Relaxed surfaces of Pb2PtO6 (Pnnm)

Miller indices refer to the conventional cell with roughly a = 5.0 Å, b = 5.7 Å, c = 9.1 Å. A slab's termination, or an adsorbate's site, needn't be the most stable one. Unless it was free, the lattice is the bulk crystal's, which may come from another functional.

A (101) slab (24 O, 8 Pb and 4 Pt atoms), relaxed in r2SCAN:
36
Lattice="5.6276 0 0 0 10.2458 0 0 0 22.0021" pbc="T T F"
O 1.913 4.64 7.268
O 0.901 9.763 7.268
O 3.943 0.767 7.96
O 4.498 5.889 7.96
Pb 0.081 3.983 8.132
Pb 2.732 9.106 8.132
O 0.928 2.014 8.539
O 1.886 7.137 8.539
Pt 0.019 0.28 8.841
Pt 2.795 5.403 8.841
O 3.744 3.673 9.108
O 4.697 8.796 9.108
Pb 2.823 1.811 9.682
Pb 5.619 6.934 9.682
O 1.105 4.988 9.807
O 1.709 10.11 9.807
O 4.705 1.041 10.469
O 3.736 6.164 10.469
O 1.892 2.408 11.533
O 0.922 7.531 11.533
O 4.522 3.585 12.195
O 3.919 8.708 12.195
Pb 0.009 1.639 12.32
Pb 2.805 6.762 12.32
O 1.883 4.899 12.894
O 0.93 10.022 12.894
Pt 2.833 3.169 13.161
Pt 5.609 8.292 13.161
O 3.741 1.436 13.464
O 4.7 6.559 13.464
Pb 5.546 4.589 13.871
Pb 2.895 9.712 13.871
O 1.129 2.683 14.042
O 1.684 7.806 14.042
O 3.715 3.932 14.734
O 4.727 9.055 14.734

A (101) slab with H2O added as an adsorbate (2 H, 25 O, 8 Pb and 4 Pt atoms), relaxed in r2SCAN with the first 18 atoms held:
39
Lattice="5.6276 0 0 0 10.2458 0 0 0 22.0021" pbc="T T F"
O 1.913 4.64 6.018
O 0.901 9.763 6.018
O 3.943 0.767 6.71
O 4.498 5.889 6.71
Pb 0.081 3.983 6.882
Pb 2.732 9.106 6.882
O 0.928 2.014 7.289
O 1.886 7.137 7.289
Pt 0.019 0.28 7.591
Pt 2.795 5.403 7.591
O 3.744 3.673 7.858
O 4.697 8.796 7.858
Pb 2.823 1.811 8.432
Pb 5.619 6.934 8.432
O 1.105 4.988 8.557
O 1.709 10.11 8.557
O 4.705 1.041 9.219
O 3.736 6.164 9.219
O 1.9 2.337 10.305
O 0.905 7.547 10.294
O 3.889 8.691 10.95
O 4.49 3.596 10.976
Pb 5.602 1.658 11.091
Pb 2.778 6.727 11.055
O 1.814 4.871 11.514
O 0.884 10.02 11.684
Pt 2.794 3.181 11.902
Pt 5.566 8.278 11.928
O 4.661 6.543 12.221
O 3.722 1.464 12.29
Pb 2.861 9.726 12.603
Pb 5.534 4.609 12.709
O 1.073 2.705 12.79
O 1.653 7.786 12.825
O 3.61 4.049 13.478
O 4.659 9.02 13.498
H 1.514 6.413 13.987
H 2.229 5.02 14.123
O 1.372 5.491 14.318

A (101) slab with NH3 added as an adsorbate (3 H, 1 N, 24 O, 8 Pb and 4 Pt atoms), relaxed in r2SCAN with the first 18 atoms held:
40
Lattice="5.6276 0 0 0 10.2458 0 0 0 22.0021" pbc="T T F"
O 1.913 4.64 6.018
O 0.901 9.763 6.018
O 3.943 0.767 6.71
O 4.498 5.889 6.71
Pb 0.081 3.983 6.882
Pb 2.732 9.106 6.882
O 0.928 2.014 7.289
O 1.886 7.137 7.289
Pt 0.019 0.28 7.591
Pt 2.795 5.403 7.591
O 3.744 3.673 7.858
O 4.697 8.796 7.858
Pb 2.823 1.811 8.432
Pb 5.619 6.934 8.432
O 1.105 4.988 8.557
O 1.709 10.11 8.557
O 4.705 1.041 9.219
O 3.736 6.164 9.219
O 1.904 2.416 10.294
O 0.911 7.486 10.299
O 4.552 3.556 10.933
O 3.947 8.724 10.99
Pb 0.033 1.595 11.06
Pb 2.829 6.787 11.083
O 0.984 10.002 11.586
O 1.938 4.895 11.663
Pt 2.875 3.152 11.92
Pt 0.011 8.289 11.918
O 3.779 1.413 12.22
O 4.714 6.569 12.273
Pb 5.583 4.597 12.567
Pb 2.906 9.721 12.723
O 1.161 2.682 12.819
O 1.737 7.799 12.792
O 3.794 3.895 13.49
O 4.794 9.108 13.509
H 1.392 1.305 14.174
H 0.64 10.062 14.277
N 1.53 0.32 14.432
H 1.837 0.234 15.393

A (101) slab (24 O, 8 Pb and 4 Pt atoms), relaxed in HSE06+D4 with the first 18 atoms held:
36
Lattice="5.6276 0 0 0 10.2458 0 0 0 22.0021" pbc="T T F"
O 1.913 4.64 6.018
O 0.901 9.763 6.018
O 3.943 0.767 6.71
O 4.498 5.889 6.71
Pb 0.081 3.983 6.882
Pb 2.732 9.106 6.882
O 0.928 2.014 7.289
O 1.886 7.137 7.289
Pt 0.019 0.28 7.591
Pt 2.795 5.403 7.591
O 3.744 3.673 7.858
O 4.697 8.796 7.858
Pb 2.823 1.811 8.432
Pb 5.619 6.934 8.432
O 1.105 4.988 8.557
O 1.709 10.11 8.557
O 4.705 1.041 9.219
O 3.736 6.164 9.219
O 1.872 2.418 10.222
O 0.942 7.541 10.222
O 4.527 3.577 10.844
O 3.915 8.7 10.844
Pb 0.006 1.671 11.018
Pb 2.808 6.793 11.018
O 1.891 4.958 11.598
O 0.923 10.081 11.598
Pt 2.832 3.206 11.81
Pt 5.61 8.329 11.81
O 3.717 1.46 12.09
O 4.724 6.583 12.09
Pb 5.544 4.626 12.448
Pb 2.898 9.749 12.448
O 1.109 2.762 12.672
O 1.705 7.884 12.672
O 3.774 3.987 13.346
O 4.668 9.11 13.346

A (101) slab with H2O added as an adsorbate (2 H, 25 O, 8 Pb and 4 Pt atoms), relaxed in HSE06+D4 with the first 18 atoms held:
39
Lattice="5.6276 0 0 0 10.2458 0 0 0 22.0021" pbc="T T F"
O 1.913 4.64 6.018
O 0.901 9.763 6.018
O 3.943 0.767 6.71
O 4.498 5.889 6.71
Pb 0.081 3.983 6.882
Pb 2.732 9.106 6.882
O 0.928 2.014 7.289
O 1.886 7.137 7.289
Pt 0.019 0.28 7.591
Pt 2.795 5.403 7.591
O 3.744 3.673 7.858
O 4.697 8.796 7.858
Pb 2.823 1.811 8.432
Pb 5.619 6.934 8.432
O 1.105 4.988 8.557
O 1.709 10.11 8.557
O 4.705 1.041 9.219
O 3.736 6.164 9.219
O 1.876 2.364 10.239
O 0.921 7.56 10.235
O 4.502 3.593 10.903
O 3.875 8.682 10.858
Pb 5.6 1.69 11.037
Pb 2.777 6.751 11.003
O 1.83 4.918 11.468
O 0.872 10.072 11.647
Pt 2.792 3.212 11.809
Pt 5.562 8.309 11.833
O 3.69 1.469 12.15
O 4.681 6.565 12.098
Pb 2.856 9.747 12.444
Pb 5.527 4.641 12.576
O 1.055 2.765 12.672
O 1.662 7.843 12.709
O 3.645 4.088 13.358
O 4.598 9.061 13.369
H 1.492 6.449 13.885
H 2.201 5.056 14.022
O 1.341 5.522 14.187

A (101) slab with NH3 added as an adsorbate (3 H, 1 N, 24 O, 8 Pb and 4 Pt atoms), relaxed in HSE06+D4 with the first 18 atoms held:
40
Lattice="5.6276 0 0 0 10.2458 0 0 0 22.0021" pbc="T T F"
O 1.913 4.64 6.018
O 0.901 9.763 6.018
O 3.943 0.767 6.71
O 4.498 5.889 6.71
Pb 0.081 3.983 6.882
Pb 2.732 9.106 6.882
O 0.928 2.014 7.289
O 1.886 7.137 7.289
Pt 0.019 0.28 7.591
Pt 2.795 5.403 7.591
O 3.744 3.673 7.858
O 4.697 8.796 7.858
Pb 2.823 1.811 8.432
Pb 5.619 6.934 8.432
O 1.105 4.988 8.557
O 1.709 10.11 8.557
O 4.705 1.041 9.219
O 3.736 6.164 9.219
O 1.89 2.424 10.238
O 0.934 7.502 10.235
O 4.565 3.543 10.847
O 3.935 8.716 10.921
Pb 0.036 1.613 11.01
Pb 2.832 6.81 11.032
O 0.969 10.039 11.534
O 1.95 4.938 11.633
Pt 2.88 3.175 11.829
Pt 0.015 8.313 11.826
O 3.763 1.428 12.099
O 4.747 6.569 12.136
Pb 5.588 4.612 12.417
Pb 2.915 9.747 12.599
O 1.152 2.728 12.706
O 1.754 7.849 12.675
O 3.854 3.925 13.366
O 4.769 9.137 13.393
H 1.409 1.324 14.034
H 0.665 10.082 14.152
N 1.556 0.34 14.289
H 1.873 0.261 15.246
